Relaxed structures from a DFT study of these cases:
- bis(ethylcyclopentadienyl)ruthenium adsorbed on a full inhibitor layer of (dimethylamino)trimethylsilane (bound by SiMe3(NMe2) → SiC5H14N* + ½ H2; 1.9 per nm²) on bare Ru(0001)
- the reaction Ru(EtCp)2 → C14H17Ru* + H* (by C-H scission; Ru(EtCp)2 = bis(ethylcyclopentadienyl)ruthenium) at a full inhibitor layer of (dimethylamino)trimethylsilane (bound by SiMe3(NMe2) → SiC5H14N* + ½ H2; 1.9 per nm²) on bare Ru(0001)
- the reaction [C5H14NSi]* + Ru(EtCp)2 → EtCp* + [C5H14NSi]Ru(EtCp)* (Ru(EtCp)2 = bis(ethylcyclopentadienyl)ruthenium) at a full inhibitor layer of (dimethylamino)trimethylsilane (bound by SiMe3(NMe2) → SiC5H14N* + ½ H2; 1.9 per nm²) on bare Ru(0001)
- bis(ethylcyclopentadienyl)ruthenium adsorbed on a full inhibitor layer of (dimethylamino)trimethylsilane (bound by SiMe3(NMe2) → SiC5H14N* + ½ H2; 1.9 per nm²), less one molecule per cell, on bare Ru(0001)
- the reaction Ru(EtCp)2 → C14H17Ru* + H* (by C-H scission; Ru(EtCp)2 = bis(ethylcyclopentadienyl)ruthenium) at a full inhibitor layer of (dimethylamino)trimethylsilane (bound by SiMe3(NMe2) → SiC5H14N* + ½ H2; 1.9 per nm²), less one molecule per cell, on bare Ru(0001)

They can include metastable forms and reference structures, such as a clean host or a free molecule. Learned potentials proposed many of the starting structures, and made any amorphous part.

A slab (C10H28N2Ru100Si2), relaxed in r2SCAN+rVV10 with the first 50 atoms held:
142
Lattice="13.485 0 0 -6.7425 11.6784 0 0 0 25" pbc="T T F"
Ru 0 1.557 6
Ru 2.697 1.557 6
Ru 5.394 1.557 6
Ru 8.091 1.557 6
Ru 10.788 1.557 6
Ru -1.349 3.893 6
Ru 1.348 3.893 6
Ru 4.045 3.893 6
Ru 6.742 3.893 6
Ru 9.439 3.893 6
Ru -2.697 6.229 6
Ru 0 6.229 6
Ru 2.697 6.229 6
Ru 5.394 6.229 6
Ru 8.091 6.229 6
Ru -4.046 8.564 6
Ru -1.349 8.564 6
Ru 1.348 8.564 6
Ru 4.045 8.564 6
Ru 6.742 8.564 6
Ru -5.394 10.9 6
Ru -2.697 10.9 6
Ru 0 10.9 6
Ru 2.697 10.9 6
Ru 5.394 10.9 6
Ru 1.348 0.779 8.126
Ru 4.045 0.779 8.126
Ru 6.742 0.779 8.126
Ru 9.439 0.779 8.126
Ru 12.136 0.779 8.126
Ru 0 3.114 8.126
Ru 2.697 3.114 8.126
Ru 5.394 3.114 8.126
Ru 8.091 3.114 8.126
Ru 10.788 3.114 8.126
Ru -1.349 5.45 8.126
Ru 1.348 5.45 8.126
Ru 4.045 5.45 8.126
Ru 6.742 5.45 8.126
Ru 9.439 5.45 8.126
Ru -2.697 7.786 8.126
Ru 0 7.786 8.126
Ru 2.697 7.786 8.126
Ru 5.394 7.786 8.126
Ru 8.091 7.786 8.126
Ru -4.046 10.121 8.126
Ru -1.349 10.121 8.126
Ru 1.348 10.121 8.126
Ru 4.045 10.121 8.126
Ru 6.742 10.121 8.126
Ru 2.695 1.565 10.24
Ru 5.396 1.568 10.246
Ru 8.095 1.559 10.246
Ru 6.741 3.893 10.247
Ru -0.002 6.227 10.249
Ru -1.346 8.558 10.225
Ru 4.046 8.566 10.248
Ru -2.698 10.888 10.249
Ru 0.008 10.888 10.25
Ru 5.386 10.891 10.246
Ru 0.005 1.569 10.252
Ru 10.776 1.562 10.252
Ru -1.341 3.887 10.259
Ru 1.348 3.887 10.263
Ru 4.045 3.894 10.256
Ru 9.437 3.897 10.261
Ru -2.7 6.227 10.252
Ru 2.696 6.228 10.257
Ru 5.394 6.231 10.251
Ru 8.092 6.23 10.252
Ru -4.049 8.565 10.251
Ru 1.341 8.571 10.26
Ru 6.741 8.558 10.259
Ru -5.385 10.908 10.256
Ru 2.688 10.895 10.257
Ru 12.125 0.748 12.294
Ru 1.3 0.762 12.336
Ru 4.039 0.767 12.3
Ru 6.72 0.798 12.3
Ru 9.442 0.802 12.295
Ru 2.723 3.119 12.295
Ru 8.098 3.127 12.303
Ru 10.749 3.125 12.298
Ru 5.382 3.154 12.302
Ru 4.048 5.45 12.305
Ru 6.743 5.442 12.305
Ru -1.361 5.48 12.291
Ru 1.355 5.47 12.296
Ru 9.44 5.457 12.305
Ru -2.704 7.787 12.298
Ru -0.019 7.762 12.289
Ru 2.711 7.767 12.295
Ru 5.388 7.778 12.308
Ru 8.097 7.781 12.305
Ru -4.044 10.08 12.302
Ru 4.043 10.092 12.287
Ru 6.76 10.113 12.32
Ru -1.354 10.165 12.33
Ru 0.011 3.146 12.406
Ru 1.375 10.095 12.413
C 0.048 0.228 14.034
C -1.179 11.509 14.026
H 12.396 0.449 14.156
H 6.334 0.688 14.172
H 4.645 0.279 14.465
H 6.868 10.883 14.472
N 0.003 3.112 14.722
N 1.325 10.106 14.73
H 11.427 2.583 14.834
H -1.728 4.323 14.811
H -1.048 7.922 14.834
H 3.205 11.052 14.848
H 8.575 0.494 14.867
H 3.056 2.03 14.931
H 0.466 5.164 14.894
H 1.311 7.989 14.934
H 1.877 4.096 14.954
H 2.916 8.735 14.954
C -1.379 3.361 15.199
C 2.189 11.202 15.228
Si 0.621 1.492 15.287
C 0.84 4.204 15.273
C 1.879 8.85 15.288
Si -0.407 10.329 15.258
C -1.234 8.692 15.589
H -2.317 8.851 15.601
C 2.437 1.559 15.699
H 2.781 0.524 15.808
H -1.421 3.389 16.295
H 2.22 11.214 16.325
H 0.791 4.223 16.371
H 1.868 8.871 16.388
H -0.935 8.31 16.57
H 2.599 2.069 16.653
H 12.182 0.921 16.804
H 6.717 0.558 16.854
C -0.229 1.086 16.914
C -0.395 11.212 16.918
H 0.206 0.162 17.304
H -1.425 11.258 17.285
H -0.079 1.859 17.673
H 0.191 10.68 17.673

A slab (C24H46N2Ru101Si2), relaxed in r2SCAN+rVV10 with the first 50 atoms held:
175
Lattice="13.485 0 0 -6.7425 11.6784 0 0 0 27.5" pbc="T T F"
Ru 0 1.557 6
Ru 2.697 1.557 6
Ru 5.394 1.557 6
Ru 8.091 1.557 6
Ru 10.788 1.557 6
Ru -1.349 3.893 6
Ru 1.348 3.893 6
Ru 4.045 3.893 6
Ru 6.742 3.893 6
Ru 9.439 3.893 6
Ru -2.697 6.229 6
Ru 0 6.229 6
Ru 2.697 6.229 6
Ru 5.394 6.229 6
Ru 8.091 6.229 6
Ru -4.046 8.564 6
Ru -1.349 8.564 6
Ru 1.348 8.564 6
Ru 4.045 8.564 6
Ru 6.742 8.564 6
Ru -5.394 10.9 6
Ru -2.697 10.9 6
Ru 0 10.9 6
Ru 2.697 10.9 6
Ru 5.394 10.9 6
Ru 1.348 0.779 8.126
Ru 4.045 0.779 8.126
Ru 6.742 0.779 8.126
Ru 9.439 0.779 8.126
Ru 12.136 0.779 8.126
Ru 0 3.114 8.126
Ru 2.697 3.114 8.126
Ru 5.394 3.114 8.126
Ru 8.091 3.114 8.126
Ru 10.788 3.114 8.126
Ru -1.349 5.45 8.126
Ru 1.348 5.45 8.126
Ru 4.045 5.45 8.126
Ru 6.742 5.45 8.126
Ru 9.439 5.45 8.126
Ru -2.697 7.786 8.126
Ru 0 7.786 8.126
Ru 2.697 7.786 8.126
Ru 5.394 7.786 8.126
Ru 8.091 7.786 8.126
Ru -4.046 10.121 8.126
Ru -1.349 10.121 8.126
Ru 1.348 10.121 8.126
Ru 4.045 10.121 8.126
Ru 6.742 10.121 8.126
Ru -0.001 1.566 10.237
Ru 2.703 1.565 10.234
Ru 5.397 1.558 10.238
Ru 8.087 1.557 10.245
Ru 10.782 1.553 10.235
Ru 4.049 3.898 10.246
Ru 6.747 3.889 10.236
Ru -0.001 6.219 10.243
Ru 2.688 6.229 10.246
Ru 5.395 6.232 10.249
Ru -5.392 10.913 10.243
Ru -2.684 10.892 10.245
Ru 5.386 10.9 10.248
Ru -1.339 3.897 10.261
Ru 1.346 3.889 10.259
Ru 9.438 3.907 10.255
Ru -2.714 6.21 10.282
Ru 8.083 6.231 10.257
Ru -4.032 8.558 10.251
Ru -1.341 8.561 10.273
Ru 1.351 8.572 10.264
Ru 4.034 8.565 10.252
Ru 6.74 8.567 10.26
Ru 0.004 10.889 10.259
Ru 2.694 10.894 10.25
Ru 1.348 0.749 12.298
Ru 4.063 0.793 12.272
Ru 6.727 0.827 12.275
Ru 9.454 0.804 12.277
Ru 12.088 0.784 12.264
Ru 2.724 3.114 12.292
Ru 5.402 3.115 12.293
Ru 8.079 3.098 12.297
Ru 10.775 3.098 12.287
Ru -1.315 5.43 12.306
Ru 1.347 5.433 12.288
Ru 4.025 5.445 12.304
Ru 6.609 5.376 12.345
Ru 2.725 7.749 12.278
Ru -2.682 7.768 12.329
Ru 0.021 7.754 12.319
Ru 5.386 7.787 12.329
Ru 8.083 7.91 12.33
Ru -4.068 10.118 12.283
Ru 4.072 10.133 12.285
Ru 6.758 10.138 12.305
Ru 0.014 3.067 12.408
Ru -1.365 10.148 12.35
Ru 1.386 10.159 12.379
Ru 9.393 5.463 12.537
H -2.658 4.614 13.318
H 0.922 7.589 14.161
C 1.197 0.001 14.282
Ru 7.486 6.568 14.305
C -1.491 10.369 14.488
H 7.018 11.116 14.528
H 9.217 0.535 14.629
H 3.069 3.168 14.628
C 9.403 5.884 14.603
H -3.096 7.922 14.566
H -4.687 11.084 14.644
N -0.024 2.781 14.718
H 3.925 5.659 14.68
H 4.966 8.281 14.656
N 1.492 10.335 14.662
H 7.449 0.632 14.811
H 11.953 1.281 14.797
H 11.352 2.953 14.763
H -0.738 7.256 14.795
H 3.588 10.139 14.778
H -1.549 11.429 14.777
H 9.116 2.869 14.895
H 2.705 8.605 14.883
H -2.402 9.897 14.882
H 1.128 4.539 14.976
C -3.131 6.921 15.009
C 0.196 7.775 15.001
C 8.337 0.058 15.097
H -0.628 4.771 15.068
C 12.135 2.301 15.161
C 5.74 7.749 15.201
C 2.689 9.653 15.187
Si 1.214 1.568 15.286
H 3.677 1.674 15.321
H 7.714 3.777 15.348
C 0.194 4.104 15.341
Si -0.036 9.594 15.303
C 2.871 2.41 15.402
H 7.335 9.307 15.469
C 9.53 4.829 15.626
C 4.442 5.53 15.646
C 8.741 3.564 15.668
H 4.751 4.483 15.698
C 5.639 6.41 15.704
C 6.969 8.314 15.673
H 0.675 7.247 15.834
H 8.472 0.114 16.185
C -2.522 6.535 16.18
H 12.063 2.309 16.257
H 2.736 9.718 16.284
H 2.964 2.912 16.371
H 0.222 4.027 16.439
C 6.802 6.165 16.476
C 7.616 7.334 16.458
C 10.447 5.251 16.558
H 2.568 5.247 16.713
H 3.158 6.913 16.719
C 3.465 5.866 16.775
H -1.806 7.103 16.758
H 8.586 7.431 16.92
C 8.742 2.879 17.03
H 7.023 5.247 16.998
H -0.121 0.478 17.124
C 0.765 1.113 17.059
H 8.015 2.068 17.063
C -0.071 9.895 17.162
H 9.723 2.462 17.273
H -0.199 10.952 17.407
H 1.603 0.542 17.473
H 10.734 4.717 17.456
H -0.933 9.366 17.578
H 0.614 1.98 17.708
H 0.817 9.527 17.684
H 8.488 3.587 17.823
H 3.925 5.708 17.753

A slab (C24H46N2Ru101Si2), relaxed in r2SCAN+rVV10 with the first 50 atoms held:
175
Lattice="13.485 0 0 -6.7425 11.6784 0 0 0 27.5" pbc="T T F"
Ru 0 1.557 6
Ru 2.697 1.557 6
Ru 5.394 1.557 6
Ru 8.091 1.557 6
Ru 10.788 1.557 6
Ru -1.349 3.893 6
Ru 1.348 3.893 6
Ru 4.045 3.893 6
Ru 6.742 3.893 6
Ru 9.439 3.893 6
Ru -2.697 6.229 6
Ru 0 6.229 6
Ru 2.697 6.229 6
Ru 5.394 6.229 6
Ru 8.091 6.229 6
Ru -4.046 8.564 6
Ru -1.349 8.564 6
Ru 1.348 8.564 6
Ru 4.045 8.564 6
Ru 6.742 8.564 6
Ru -5.394 10.9 6
Ru -2.697 10.9 6
Ru 0 10.9 6
Ru 2.697 10.9 6
Ru 5.394 10.9 6
Ru 1.348 0.779 8.126
Ru 4.045 0.779 8.126
Ru 6.742 0.779 8.126
Ru 9.439 0.779 8.126
Ru 12.136 0.779 8.126
Ru 0 3.114 8.126
Ru 2.697 3.114 8.126
Ru 5.394 3.114 8.126
Ru 8.091 3.114 8.126
Ru 10.788 3.114 8.126
Ru -1.349 5.45 8.126
Ru 1.348 5.45 8.126
Ru 4.045 5.45 8.126
Ru 6.742 5.45 8.126
Ru 9.439 5.45 8.126
Ru -2.697 7.786 8.126
Ru 0 7.786 8.126
Ru 2.697 7.786 8.126
Ru 5.394 7.786 8.126
Ru 8.091 7.786 8.126
Ru -4.046 10.121 8.126
Ru -1.349 10.121 8.126
Ru 1.348 10.121 8.126
Ru 4.045 10.121 8.126
Ru 6.742 10.121 8.126
Ru 5.398 1.562 10.241
Ru 8.088 1.556 10.249
Ru 10.793 1.555 10.248
Ru 1.348 3.887 10.235
Ru 4.049 3.896 10.239
Ru 6.75 3.88 10.223
Ru 9.438 3.9 10.246
Ru 2.69 6.239 10.243
Ru 5.383 6.229 10.24
Ru -4.03 8.563 10.217
Ru 4.031 8.568 10.248
Ru 6.738 8.565 10.247
Ru -5.376 10.897 10.2
Ru -2.687 10.894 10.231
Ru 0.01 1.551 10.263
Ru 2.684 1.551 10.268
Ru -1.342 3.895 10.266
Ru -2.713 6.22 10.289
Ru -0.005 6.23 10.251
Ru 8.087 6.22 10.255
Ru -1.346 8.565 10.27
Ru 1.349 8.573 10.267
Ru 0.004 10.887 10.265
Ru 2.695 10.896 10.254
Ru 5.395 10.913 10.259
Ru 4.063 0.8 12.286
Ru 6.719 0.826 12.274
Ru 9.464 0.817 12.28
Ru 12.089 0.81 12.308
Ru 2.736 3.103 12.28
Ru 5.391 3.11 12.299
Ru 8.08 3.111 12.29
Ru 10.775 3.099 12.305
Ru -1.329 5.45 12.303
Ru 6.605 5.377 12.319
Ru 1.343 5.463 12.28
Ru 4.037 5.451 12.28
Ru 0.008 7.774 12.316
Ru 2.716 7.761 12.284
Ru 5.401 7.778 12.304
Ru 8.041 7.836 12.303
Ru -4.062 10.11 12.31
Ru 4.072 10.125 12.283
Ru 6.736 10.124 12.313
Ru 0.032 3.151 12.402
Ru -2.709 7.794 12.357
Ru -1.363 10.149 12.363
Ru 1.394 10.162 12.39
Ru 1.354 0.789 12.506
Ru 9.392 5.489 12.494
H 10.788 4.63 13.313
C -5.294 10.82 13.775
H 7.134 10.32 14.062
Ru 7.324 6.535 14.325
H -3.648 8.44 14.32
H -0.323 7.335 14.436
H 1.292 5.231 14.518
C 9.381 6.226 14.483
C -1.376 10.39 14.509
H 9.201 0.691 14.552
N 0.372 3.32 14.606
H 2.437 3.852 14.571
H 7.428 0.69 14.747
Si 0.816 1.54 14.682
C -3.339 7.465 14.717
N 1.581 10.432 14.657
H 3.689 10.386 14.708
H -4.852 10.757 14.777
H -1.444 11.455 14.777
C 1.472 4.221 14.942
H 4.312 6.333 14.856
H 2.924 8.799 14.902
H -2.289 9.931 14.902
C 8.35 0.177 15.038
H 11.892 0.796 14.995
H 9.784 3.289 14.965
H 1.37 7.533 14.96
H 5.504 8.745 15.023
H -1.664 3.167 15.114
H -1.026 4.813 15.077
C 0.34 7.807 15.192
C 2.839 9.853 15.166
Si 0.09 9.654 15.344
H 5.215 3.749 15.42
C -0.798 3.778 15.352
C 5.249 6.539 15.361
C 5.876 7.823 15.447
H 8.244 3.88 15.454
C 12.82 0.766 15.579
H 3.153 1.858 15.587
C 9.773 5.327 15.573
C 9.304 3.922 15.73
H 6.285 11.395 15.803
C -2.658 7.328 15.919
C 2.205 1.48 15.975
H 1.551 4.35 16.032
H 8.494 0.286 16.122
C 6.015 5.596 16.099
H 0.064 7.3 16.122
C 7.049 7.671 16.24
H 2.375 0.453 16.309
C 5.627 4.176 16.344
H 2.921 9.971 16.256
H -0.603 3.742 16.434
C -2.877 6.023 16.429
H -2.113 8.11 16.429
H 12.636 1.278 16.529
H 7.759 8.445 16.492
H 6.511 3.585 16.598
C 7.129 6.298 16.624
H 1.932 2.065 16.86
C 9.53 3.319 17.109
H 9.13 2.304 17.16
H 3.699 4.634 17.236
H 7.913 5.87 17.229
C 0.088 10.055 17.188
H 10.593 3.263 17.353
H -2.466 5.645 17.357
H -0.082 11.116 17.381
C 4.6 4.065 17.475
H 4.311 3.025 17.638
H -0.728 9.51 17.671
H 1.011 9.757 17.694
H 9.045 3.907 17.892
H 5.005 4.462 18.409

A slab (C10H28N2Ru100Si2), relaxed in r2SCAN+rVV10 with the first 50 atoms held:
142
Lattice="13.485 0 0 -6.7425 11.6784 0 0 0 25" pbc="T T F"
Ru 0 1.557 6
Ru 2.697 1.557 6
Ru 5.394 1.557 6
Ru 8.091 1.557 6
Ru 10.788 1.557 6
Ru -1.349 3.893 6
Ru 1.348 3.893 6
Ru 4.045 3.893 6
Ru 6.742 3.893 6
Ru 9.439 3.893 6
Ru -2.697 6.229 6
Ru 0 6.229 6
Ru 2.697 6.229 6
Ru 5.394 6.229 6
Ru 8.091 6.229 6
Ru -4.046 8.564 6
Ru -1.349 8.564 6
Ru 1.348 8.564 6
Ru 4.045 8.564 6
Ru 6.742 8.564 6
Ru -5.394 10.9 6
Ru -2.697 10.9 6
Ru 0 10.9 6
Ru 2.697 10.9 6
Ru 5.394 10.9 6
Ru 1.348 0.779 8.126
Ru 4.045 0.779 8.126
Ru 6.742 0.779 8.126
Ru 9.439 0.779 8.126
Ru 12.136 0.779 8.126
Ru 0 3.114 8.126
Ru 2.697 3.114 8.126
Ru 5.394 3.114 8.126
Ru 8.091 3.114 8.126
Ru 10.788 3.114 8.126
Ru -1.349 5.45 8.126
Ru 1.348 5.45 8.126
Ru 4.045 5.45 8.126
Ru 6.742 5.45 8.126
Ru 9.439 5.45 8.126
Ru -2.697 7.786 8.126
Ru 0 7.786 8.126
Ru 2.697 7.786 8.126
Ru 5.394 7.786 8.126
Ru 8.091 7.786 8.126
Ru -4.046 10.121 8.126
Ru -1.349 10.121 8.126
Ru 1.348 10.121 8.126
Ru 4.045 10.121 8.126
Ru 6.742 10.121 8.126
Ru 5.4 1.566 10.247
Ru 1.351 3.887 10.243
Ru 6.743 3.897 10.248
Ru 9.437 3.893 10.249
Ru 8.087 6.222 10.248
Ru -4.046 8.57 10.239
Ru -1.347 8.562 10.23
Ru 4.039 8.564 10.24
Ru -5.379 10.9 10.209
Ru -2.691 10.89 10.241
Ru 0.013 1.549 10.268
Ru 2.68 1.552 10.277
Ru 8.087 1.562 10.25
Ru 10.786 1.562 10.264
Ru -1.343 3.894 10.258
Ru 4.047 3.898 10.25
Ru -2.699 6.229 10.25
Ru -0.003 6.226 10.254
Ru 2.696 6.236 10.26
Ru 5.39 6.223 10.255
Ru 1.346 8.574 10.265
Ru 6.736 8.562 10.256
Ru 0.005 10.887 10.256
Ru 2.692 10.893 10.258
Ru 5.395 10.904 10.263
Ru 4.059 0.804 12.292
Ru 6.736 0.823 12.273
Ru 9.462 0.801 12.293
Ru 12.08 0.79 12.312
Ru 2.737 3.113 12.298
Ru 5.389 3.116 12.305
Ru 8.091 3.126 12.302
Ru 10.758 3.125 12.296
Ru -1.388 5.477 12.281
Ru 1.363 5.47 12.294
Ru 4.057 5.456 12.3
Ru 6.738 5.451 12.305
Ru 9.446 5.467 12.302
Ru 8.088 7.735 12.292
Ru -2.726 7.789 12.289
Ru -0.013 7.776 12.308
Ru 2.72 7.771 12.294
Ru 5.384 7.771 12.299
Ru -1.383 10.148 12.34
Ru 4.066 10.119 12.288
Ru 6.718 10.092 12.325
Ru -0.005 3.162 12.389
Ru -4.025 10.08 12.355
Ru 1.361 10.145 12.396
Ru 1.338 0.8 12.503
C -5.327 10.812 13.745
H 7.108 10.277 14.057
C -1.581 10.62 14.422
H 0.906 5.34 14.54
H 0.205 7.465 14.459
H 9.34 0.388 14.599
Si 0.676 1.616 14.641
N 0.111 3.373 14.582
H 5.132 0.02 14.656
H 2.123 4.043 14.709
N 1.409 10.306 14.678
H 7.595 0.681 14.811
H -2.517 10.192 14.807
H -4.892 10.774 14.751
H 11.81 0.665 14.901
H 11.524 3.062 14.894
H -1.444 4.754 14.929
H 2.391 8.436 14.9
H 3.466 9.843 14.856
C 1.117 4.352 14.999
C 8.422 0.02 15.09
C -1.163 3.733 15.218
C 2.5 9.473 15.225
H -1.32 7.599 15.343
C -0.281 7.941 15.333
Si -0.211 9.805 15.343
C 12.72 0.744 15.51
H 2.973 2.092 15.584
H 6.27 11.403 15.771
C 2.054 1.624 15.941
H 1.095 4.498 16.088
H 8.583 0.087 16.174
H 2.301 0.597 16.22
H 0.233 7.525 16.206
H -1.074 3.689 16.313
H 2.515 9.513 16.324
H 12.459 1.265 16.435
H 1.728 2.139 16.851
C -0.251 10.325 17.151
H -0.354 11.405 17.272
H -1.128 9.864 17.613
H 0.622 9.998 17.722
